Relaxed structures from a DFT study of Re on Ir's site at the coherent twin boundary on (111) in Ir (Fm-3m)

They can include metastable forms and reference structures, such as a clean host or a free molecule. Learned potentials proposed many of the starting structures, and made any amorphous part.

A guest at one site (Ir191Re), relaxed in r2SCAN:
192
Lattice="8.1569 -4.7094 0 0 9.4187 0 0 0 35.5277" pbc="T T T"
Ir 4.078 -2.355 -0.003
Ir 6.808 -2.374 -0.003
Re 0 0 -0.003
Ir 2.697 0 -0.003
Ir 5.438 0 -0.003
Ir 1.348 2.336 -0.003
Ir 4.078 2.355 -0.003
Ir 6.808 2.374 -0.003
Ir 0 4.709 -0.003
Ir 2.719 4.709 -0.003
Ir 5.46 4.709 -0.003
Ir 1.348 7.083 -0.003
Ir 5.433 -3.137 2.219
Ir 1.349 -0.779 2.2
Ir 4.077 -0.786 2.215
Ir 6.799 -0.785 2.215
Ir 0 1.558 2.2
Ir 2.724 1.573 2.219
Ir 5.437 1.571 2.215
Ir 1.358 3.924 2.215
Ir 4.08 3.923 2.215
Ir 6.807 3.93 2.2
Ir 0 6.273 2.219
Ir 2.72 6.281 2.215
Ir 6.799 -3.926 4.436
Ir 5.44 -1.571 4.439
Ir 1.357 0.784 4.436
Ir 4.077 0.784 4.439
Ir 6.797 0.787 4.439
Ir 2.717 3.138 4.439
Ir 1.359 5.496 4.439
Ir 4.08 5.493 4.439
Ir 0 7.851 4.436
Ir 2.727 -1.574 4.455
Ir 0 3.149 4.455
Ir 5.43 3.135 4.455
Ir 0 0 6.646
Ir 5.438 0 6.649
Ir 2.719 4.709 6.649
Ir 4.08 -2.356 6.651
Ir 6.798 -2.355 6.65
Ir 2.718 0 6.65
Ir 1.359 2.354 6.65
Ir 4.076 2.354 6.651
Ir 6.798 2.355 6.65
Ir 0 4.712 6.651
Ir 5.438 4.709 6.65
Ir 1.359 7.064 6.65
Ir 5.437 -3.139 8.877
Ir 1.359 -0.785 8.878
Ir 4.078 -0.785 8.88
Ir 6.798 -0.785 8.88
Ir 0 1.569 8.878
Ir 2.72 1.57 8.877
Ir 5.438 1.571 8.88
Ir 1.359 3.924 8.88
Ir 4.079 3.924 8.88
Ir 6.798 3.925 8.878
Ir 0 6.278 8.877
Ir 2.719 6.28 8.88
Ir 4.078 -2.354 11.109
Ir 6.797 -2.355 11.108
Ir 0 0 11.108
Ir 2.719 0 11.108
Ir 5.438 0 11.108
Ir 1.359 2.355 11.108
Ir 4.079 2.355 11.109
Ir 6.797 2.355 11.108
Ir 0 4.709 11.109
Ir 2.719 4.709 11.108
Ir 5.438 4.709 11.108
Ir 1.359 7.064 11.108
Ir 6.797 -3.924 13.317
Ir 2.719 -1.57 13.318
Ir 5.438 -1.57 13.317
Ir 1.36 0.785 13.317
Ir 4.079 0.785 13.317
Ir 6.797 0.785 13.317
Ir 0 3.14 13.318
Ir 2.719 3.14 13.317
Ir 5.438 3.139 13.318
Ir 1.36 5.494 13.317
Ir 4.078 5.494 13.317
Ir 0 7.849 13.317
Ir 5.438 -3.14 15.54
Ir 1.359 -0.785 15.54
Ir 4.078 -0.785 15.54
Ir 6.797 -0.785 15.54
Ir 0 1.57 15.54
Ir 2.719 1.57 15.54
Ir 5.438 1.57 15.54
Ir 1.359 3.925 15.54
Ir 4.078 3.924 15.54
Ir 6.798 3.925 15.54
Ir 0 6.279 15.54
Ir 2.719 6.279 15.54
Ir 4.078 -2.355 17.76
Ir 6.797 -2.355 17.76
Ir 0 0 17.76
Ir 2.719 0 17.76
Ir 5.438 0 17.76
Ir 1.36 2.355 17.76
Ir 4.078 2.355 17.76
Ir 6.797 2.355 17.76
Ir 0 4.709 17.76
Ir 2.719 4.709 17.76
Ir 5.438 4.709 17.76
Ir 1.36 7.064 17.76
Ir 6.798 -3.925 19.981
Ir 2.719 -1.57 19.981
Ir 5.438 -1.57 19.98
Ir 1.359 0.785 19.981
Ir 4.078 0.785 19.98
Ir 6.797 0.785 19.98
Ir 0 3.139 19.981
Ir 2.719 3.14 19.98
Ir 5.438 3.14 19.981
Ir 1.359 5.494 19.98
Ir 4.078 5.494 19.98
Ir 0 7.849 19.981
Ir 5.438 -3.139 22.203
Ir 1.36 -0.785 22.204
Ir 4.079 -0.785 22.204
Ir 6.797 -0.785 22.204
Ir 0 1.57 22.204
Ir 2.719 1.57 22.203
Ir 5.438 1.57 22.204
Ir 1.36 3.925 22.204
Ir 4.078 3.924 22.204
Ir 6.797 3.924 22.204
Ir 0 6.279 22.203
Ir 2.719 6.279 22.204
Ir 4.079 -2.355 24.412
Ir 6.797 -2.355 24.413
Ir 0 0 24.413
Ir 2.719 0 24.413
Ir 5.438 0 24.413
Ir 1.359 2.355 24.413
Ir 4.078 2.354 24.412
Ir 6.797 2.355 24.413
Ir 0 4.71 24.412
Ir 2.719 4.709 24.413
Ir 5.438 4.709 24.413
Ir 1.359 7.064 24.413
Ir 6.798 -3.925 26.643
Ir 2.72 -1.57 26.644
Ir 5.438 -1.571 26.64
Ir 1.359 0.785 26.643
Ir 4.078 0.785 26.64
Ir 6.798 0.785 26.64
Ir 0 3.141 26.644
Ir 2.719 3.139 26.64
Ir 5.437 3.139 26.644
Ir 1.359 5.495 26.64
Ir 4.079 5.495 26.64
Ir 0 7.849 26.643
Ir 4.076 -2.354 28.869
Ir 6.798 -2.355 28.871
Ir 0 0 28.875
Ir 2.718 0 28.871
Ir 5.438 0 28.872
Ir 1.359 2.354 28.871
Ir 4.08 2.356 28.869
Ir 6.798 2.355 28.871
Ir 0 4.707 28.869
Ir 2.719 4.709 28.872
Ir 5.438 4.709 28.871
Ir 1.359 7.064 28.871
Ir 5.43 -3.135 31.066
Ir 1.357 -0.784 31.084
Ir 4.077 -0.784 31.082
Ir 6.797 -0.787 31.082
Ir 0 1.567 31.084
Ir 2.727 1.575 31.066
Ir 5.44 1.571 31.082
Ir 1.359 3.922 31.082
Ir 4.08 3.926 31.082
Ir 6.799 3.926 31.084
Ir 0 6.27 31.066
Ir 2.717 6.28 31.082
Ir 6.807 -3.93 33.32
Ir 2.724 -1.573 33.302
Ir 5.437 -1.571 33.306
Ir 1.349 0.779 33.32
Ir 4.077 0.786 33.306
Ir 6.799 0.785 33.306
Ir 0 3.146 33.302
Ir 2.72 3.138 33.306
Ir 5.433 3.137 33.302
Ir 1.358 5.495 33.306
Ir 4.08 5.496 33.306
Ir 0 7.861 33.32
